Relaxed structures: AlAs0.1875P0.8125/In0.125Al0.625Ga0.25As0.375P0.625 on AlAs0.375P0.625(001)

Each layer is strained to the substrate's lattice, and an alloy is one quasirandom cell.

Bulk AlAs0.1875P0.8125, strained in its (001) plane (AlAs0.1875P0.8125), relaxed in r2SCAN+rVV10:
{"group": "C2", "cell": {"a": 11.078, "b": 11.078, "c": 10.921, "beta": 90.0}, "sites": [["Al", "4c", 0.124, 0.6248, 0.375], ["Al", "4c", 0.1242, 0.6246, 0.874], ["Al", "4c", 0.1244, 0.3756, 0.6258], ["Al", "4c", 0.1271, 0.3781, 0.1292], ["Al", "4c", 0.1272, 0.8721, 0.6209], ["Al", "4c", 0.1275, 0.8722, 0.1219], ["Al", "4c", 0.1276, 0.1277, 0.3782], ["Al", "4c", 0.1303, 0.125, 0.8749], ["As", "2a", 0, 0.2518, 0], ["As", "4c", 0.0001, 0.9991, 0.2511], ["P", "2a", 0, 0.7482, 0], ["P", "2b", 0, 0.2519, 0.5], ["P", "2b", 0, 0.7482, 0.5], ["P", "4c", 0.0001, 0.5009, 0.7489], ["P", "4c", 0.2481, 0.4999, 0.9998], ["P", "4c", 0.2481, 0.5, 0.5001], ["P", "4c", 0.249, 0.7501, 0.2513], ["P", "4c", 0.249, 0.7499, 0.749]]}

Bulk In0.125Al0.625Ga0.25As0.375P0.625, strained in its (001) plane (10 Al, 6 As, 4 Ga, 2 In and 10 P atoms), relaxed in r2SCAN+rVV10:
32
Lattice="7.8333 0 0 0 7.8333 0 0 0 11.2602" pbc="T T T"
Ga 3.92 0.008 0.624
Al 7.829 0.008 0.617
Ga 3.96 3.907 0.664
Al 7.784 3.907 0.661
As 1.941 0.013 2.06
As 5.892 0.018 2.066
As 1.94 3.906 2.058
P 5.889 3.897 2.058
Al 5.915 5.824 3.418
Ga 1.928 1.963 3.53
Al 5.904 2.008 3.492
Al 1.919 5.874 3.473
P 3.928 1.978 4.77
As 3.932 5.858 4.773
P 7.817 1.975 4.945
As 7.818 5.861 4.96
In 3.964 0.042 6.347
Al 7.789 0.05 6.351
In 3.913 3.877 6.399
Al 7.832 3.87 6.4
As 1.87 0.007 7.852
P 5.972 0.012 7.855
P 1.863 3.905 7.856
P 5.969 3.905 7.853
Ga 1.934 2.003 9.245
Al 5.9 1.961 9.194
Al 1.937 5.826 9.231
Al 5.905 5.873 9.182
P 3.93 1.971 10.537
P 3.933 5.86 10.538
P 7.816 1.971 10.576
P 7.822 5.86 10.578

A superlattice of the two layers (39 Al, 16 As, 7 Ga, 2 In and 32 P atoms), relaxed in r2SCAN:
96
Lattice="7.8333 0 0 0 7.8333 0 0 0 33.2732" pbc="T T T"
Al 3.968 0.035 0.628
Al 7.784 0.046 0.631
Al 0.003 3.871 0.675
Al 3.915 3.883 0.673
As 1.964 0.006 2.014
P 5.87 0.008 2.031
P 1.965 3.91 2.03
P 5.87 3.908 2.014
Al 2.003 1.995 3.413
Al 5.834 1.97 3.37
Al 1.961 5.838 3.419
Al 5.873 5.862 3.375
P 3.933 1.973 4.779
As 7.821 1.971 4.773
P 3.931 5.861 4.754
P 7.819 5.859 4.752
Al 3.925 3.924 6.141
Al 3.958 7.826 6.098
Al 7.791 7.787 6.129
Al 7.826 3.961 6.172
P 1.965 3.926 7.504
P 5.869 3.925 7.505
As 1.964 7.825 7.504
P 5.868 7.825 7.506
Al 5.877 1.967 8.848
Al 1.956 2 8.891
Al 1.961 5.834 8.902
Al 5.871 5.867 8.859
P 3.93 1.973 10.217
P 7.819 1.973 10.226
P 3.93 5.861 10.216
P 7.819 5.861 10.227
Al 3.953 7.826 11.535
Al 7.795 0 11.557
Al 3.928 3.925 11.579
Al 7.821 3.918 11.6
P 1.971 3.93 12.928
P 5.861 3.928 12.945
As 1.971 7.823 12.947
P 5.86 7.822 12.931
Al 2.009 2.011 14.304
Al 5.824 1.958 14.26
Al 5.863 5.876 14.31
Al 1.968 5.825 14.354
As 7.819 1.973 15.642
P 3.931 1.973 15.683
P 3.929 5.862 15.702
P 7.819 5.86 15.665
Ga 3.92 0.01 17.034
Al 7.83 7.804 17.011
Ga 3.962 3.909 17.075
Al 7.782 3.945 17.057
As 1.936 0.009 18.463
As 5.897 0.013 18.468
As 1.936 3.912 18.46
P 5.894 3.905 18.462
Al 5.912 5.826 19.825
Ga 1.923 1.964 19.929
Al 5.908 2.009 19.889
Al 1.922 5.875 19.879
P 3.929 1.979 21.165
As 3.932 5.858 21.18
P 7.815 1.976 21.347
As 7.817 5.861 21.36
Al 7.787 0.05 22.75
In 3.963 0.044 22.75
In 3.912 3.875 22.802
Al 7.831 3.87 22.798
As 1.864 0.006 24.251
P 5.976 0.012 24.256
P 1.858 3.904 24.256
P 5.973 3.904 24.254
Ga 1.927 2.002 25.644
Al 5.907 1.96 25.593
Al 1.929 5.825 25.63
Al 5.911 5.872 25.582
P 3.93 1.97 26.919
P 3.932 5.859 26.921
P 7.815 1.97 26.991
P 7.821 5.859 26.995
Ga 3.919 0.007 28.26
Al 7.83 0.008 28.3
Ga 3.959 3.905 28.302
Al 7.785 3.905 28.344
As 1.966 0.015 29.72
As 5.868 0.019 29.724
As 1.965 3.903 29.721
P 5.864 3.895 29.717
Al 5.869 5.824 31.069
Al 1.966 5.875 31.125
Ga 1.975 1.961 31.198
Al 5.863 2.008 31.154
P 3.934 1.974 32.545
P 7.82 1.974 32.526
As 3.935 5.861 32.53
As 7.817 5.861 32.53
